Relaxed surfaces of Sn2Se3 (R-3m)

Miller indices refer to the conventional cell with roughly a = 3.9 Å, c = 61.4 Å. A slab's termination, or an adsorbate's site, needn't be the most stable one. Unless it was free, the lattice is the bulk crystal's, which may come from another functional.

A (0001) slab (6 Se and 4 Sn atoms), relaxed in r2SCAN+rVV10:
10
Lattice="3.8992 0 0 -1.9496 3.3768 0 0 0 31.7562" pbc="T T F"
Se 0 0 7.141
Sn 0 2.251 8.687
Se 1.95 1.126 10.254
Se 0 0 13.232
Sn 0 2.251 14.713
Sn 1.95 1.126 17.043
Se 0 0 18.524
Se 0 2.251 21.502
Sn 1.95 1.126 23.069
Se 0 0 24.615

A (0001) slab with O added as an adsorbate (1 O, 18 Se and 12 Sn atoms), relaxed in r2SCAN+rVV10 with the first 15 atoms held:
31
Lattice="0 6.7535 0 -5.8487 3.3768 0 0 0 31.7562" pbc="T T F"
Se 0 0 5.891
Se -1.95 3.377 5.891
Se -3.899 6.754 5.891
Sn -3.899 2.251 7.437
Sn 0 2.251 7.437
Sn -1.95 5.628 7.437
Se -1.95 1.126 9.004
Se -3.899 4.502 9.004
Se 0 4.502 9.004
Se 0 0 11.982
Se -1.95 3.377 11.982
Se -3.899 6.754 11.982
Sn -3.899 2.251 13.463
Sn 0 2.251 13.463
Sn -1.95 5.628 13.463
Sn -3.9 4.503 15.816
Sn -0.002 4.499 15.832
Sn -1.953 7.88 15.816
Se -0.002 0.005 17.299
Se -1.964 3.373 17.306
Se -3.891 6.75 17.307
Se -0.055 2.212 20.227
Se -1.891 5.573 20.361
Se -4.073 8.948 20.363
Sn -3.898 4.477 21.821
Sn -2.07 7.853 21.822
Sn -0.06 4.255 21.917
Se -2.102 3.234 23.408
Se -3.865 6.61 23.408
Se -0.059 0.464 23.562
O -0.056 5.476 23.569

A (0001) slab with O added as an adsorbate (1 O, 18 Se and 12 Sn atoms), relaxed in r2SCAN+rVV10 with the first 15 atoms held:
31
Lattice="0 6.7535 0 -5.8487 3.3768 0 0 0 31.7562" pbc="T T F"
Se 0 0 5.891
Se -1.95 3.377 5.891
Se -3.899 6.754 5.891
Sn -3.899 2.251 7.437
Sn 0 2.251 7.437
Sn -1.95 5.628 7.437
Se -1.95 1.126 9.004
Se -3.899 4.502 9.004
Se 0 4.502 9.004
Se 0 0 11.982
Se -1.95 3.377 11.982
Se -3.899 6.754 11.982
Sn -3.899 2.251 13.463
Sn 0 2.251 13.463
Sn -1.95 5.628 13.463
Sn -1.946 1.124 15.813
Sn -3.904 4.494 15.823
Sn -5.844 7.887 15.823
Se -0.012 0.007 17.323
Se -1.941 3.378 17.294
Se -3.896 6.746 17.294
Se -3.887 2.244 19.985
Se -0.256 2.573 20.516
Se -2.357 5.689 20.516
O -5.034 2.906 21.218
Sn -2.285 1.319 21.872
Sn -4.426 4.809 22.201
Sn -0.529 4.805 22.201
Se -2.51 3.535 23.55
Se -4.317 7.16 23.55
Se -0.603 0.348 23.717

A (0001) slab with O2H added as an adsorbate (1 H, 2 O, 18 Se and 12 Sn atoms), relaxed in r2SCAN+rVV10 with the first 15 atoms held:
33
Lattice="0 6.7535 0 -5.8487 3.3768 0 0 0 31.7562" pbc="T T F"
Se 0 0 5.891
Se -1.95 3.377 5.891
Se -3.899 6.754 5.891
Sn -3.899 2.251 7.437
Sn 0 2.251 7.437
Sn -1.95 5.628 7.437
Se -1.95 1.126 9.004
Se -3.899 4.502 9.004
Se 0 4.502 9.004
Se 0 0 11.982
Se -1.95 3.377 11.982
Se -3.899 6.754 11.982
Sn -3.899 2.251 13.463
Sn 0 2.251 13.463
Sn -1.95 5.628 13.463
Sn -1.951 1.127 15.808
Sn -3.9 4.504 15.8
Sn -0.002 4.503 15.808
Se -1.949 3.376 17.276
Se -3.901 6.758 17.276
Se -0.003 6.753 17.276
Se -3.896 2.291 19.941
Se -5.799 5.596 19.939
Se -1.98 5.604 19.937
Sn -1.942 1.124 21.257
Sn -5.846 7.87 21.255
Se -1.689 3.221 23.107
Se -0.251 6.586 23.125
Se -3.882 7.028 23.103
Sn -3.902 4.48 23.386
O -3.974 4.453 25.396
O -2.719 5.117 25.736
H -3.054 5.941 26.121

A (0001) slab with O2H added as an adsorbate (1 H, 2 O, 18 Se and 12 Sn atoms), relaxed in r2SCAN+rVV10 with the first 15 atoms held:
33
Lattice="0 6.7535 0 -5.8487 3.3768 0 0 0 31.7562" pbc="T T F"
Se 0 0 5.891
Se -1.95 3.377 5.891
Se -3.899 6.754 5.891
Sn -3.899 2.251 7.437
Sn 0 2.251 7.437
Sn -1.95 5.628 7.437
Se -1.95 1.126 9.004
Se -3.899 4.502 9.004
Se 0 4.502 9.004
Se 0 0 11.982
Se -1.95 3.377 11.982
Se -3.899 6.754 11.982
Sn -3.899 2.251 13.463
Sn 0 2.251 13.463
Sn -1.95 5.628 13.463
Sn -1.957 1.132 15.811
Sn -3.897 4.504 15.815
Sn -0.003 4.499 15.813
Se -1.951 3.38 17.298
Se -3.902 6.755 17.293
Se -0.005 6.755 17.281
Se -2.009 5.576 20.184
Se -5.842 5.653 20.191
Se -3.984 9.036 20.234
Sn -3.951 4.549 21.788
Sn -0.102 4.484 21.779
Sn -2.076 7.943 21.75
Se -2.026 3.467 23.348
Se -4.048 6.737 23.345
Se -0.085 6.742 23.391
O -4.538 2.772 24.709
H -5.025 7.908 25.508
O -5.121 8.839 25.783

A (0001) slab (18 Se and 12 Sn atoms), relaxed in r2SCAN+rVV10 with the first 15 atoms held:
30
Lattice="0 6.7535 0 -5.8487 3.3768 0 0 0 31.7562" pbc="T T F"
Se 0 0 5.891
Se -1.95 3.377 5.891
Se -3.899 6.754 5.891
Sn -3.899 2.251 7.437
Sn 0 2.251 7.437
Sn -1.95 5.628 7.437
Se -1.95 1.126 9.004
Se -3.899 4.502 9.004
Se 0 4.502 9.004
Se 0 0 11.982
Se -1.95 3.377 11.982
Se -3.899 6.754 11.982
Sn -3.899 2.251 13.463
Sn 0 2.251 13.463
Sn -1.95 5.628 13.463
Sn -1.95 1.126 15.814
Sn -3.899 4.502 15.814
Sn 0 4.502 15.814
Se 0 0 17.292
Se -1.95 3.377 17.292
Se -3.899 6.753 17.292
Se -3.899 2.251 20.248
Se 0.001 2.25 20.248
Se -1.95 5.627 20.248
Sn -1.949 1.125 21.815
Sn -3.899 4.502 21.815
Sn 0 4.502 21.815
Se -5.847 3.377 23.361
Se -1.95 3.377 23.361
Se -3.899 6.752 23.361
